Relaxed point defects in MgZnS2 (Pna21)

Each is one defect in a periodic cell, named by the atoms that it adds and removes. Nearby atoms may have rearranged, and its site needn't be the most stable one. Unless it was free, the lattice is the bulk crystal's, which may come from another functional.

P in place of one Zn atom (Mg16PS32Zn15, charge +3), loosely relaxed in r2SCAN:
64
Lattice="-6.7747 -7.8413 6.3626 6.7747 -7.8413 6.3626 -6.7747 7.8413 6.3626" pbc="T T T"
Mg -0.598 -1.004 3.166
S -0.553 -4.839 5.536
S -3.882 0.972 5.507
S -0.641 -1.052 5.625
S -4.252 -2.888 5.699
Mg 0.597 -6.852 6.347
Mg -6.121 -6.951 6.409
Mg -2.789 -5.005 6.41
Mg 3.897 -4.836 6.397
Zn 0.494 -2.959 6.407
P -6.206 -2.934 6.376
Mg -6.103 1.053 6.417
Mg -2.778 2.997 6.352
Zn -6.249 4.906 6.371
Zn -2.735 -0.727 6.479
S -6.279 -3.001 8.458
S -2.866 -8.766 8.715
S 3.884 -8.771 8.727
S 0.494 -2.993 8.727
S -2.886 -0.905 8.741
S -6.282 4.841 8.703
S -6.134 -6.833 8.825
S 0.606 -6.806 8.818
S -2.777 -4.97 8.819
S 3.978 -4.937 8.81
S -6.132 1.06 8.829
S -2.766 2.895 8.823
Mg 2.782 -10.798 9.414
Mg -0.574 -8.82 9.42
Mg -3.996 -10.775 9.493
Zn 2.825 -6.865 9.519
Mg -3.875 -2.956 9.525
Mg -7.407 -0.859 9.519
Zn -3.898 -6.873 9.573
Zn -7.436 -5.122 9.594
Zn -0.54 -4.902 9.561
Mg -0.579 -0.976 9.56
Zn -3.917 1.007 9.601
Zn -7.325 2.959 9.561
S -3.832 -6.929 11.908
S -0.507 -4.874 11.896
S -7.244 -4.834 11.867
S -3.994 -2.874 11.945
S -7.372 -1.026 11.939
S -10.672 0.909 11.882
S -3.851 0.961 11.923
S -0.383 -12.455 11.972
S -4.058 -10.74 11.954
S -10.787 -2.874 12.028
S -0.625 -1.008 12.001
S -0.478 -9.115 12.072
Mg -6.16 -6.884 12.692
Mg -2.787 -4.87 12.735
Zn -6.202 -2.896 12.661
Zn -9.594 -0.998 12.726
Zn -2.843 -0.981 12.742
Zn -3.096 -8.882 12.835
S -6.267 -2.983 15.015
S -2.905 -8.788 15.099
S -6.152 -6.815 15.169
S -2.778 -4.952 15.192
Zn -7.307 -4.905 15.643
Zn -3.929 -6.839 15.912
Mg -4.014 -10.795 15.964
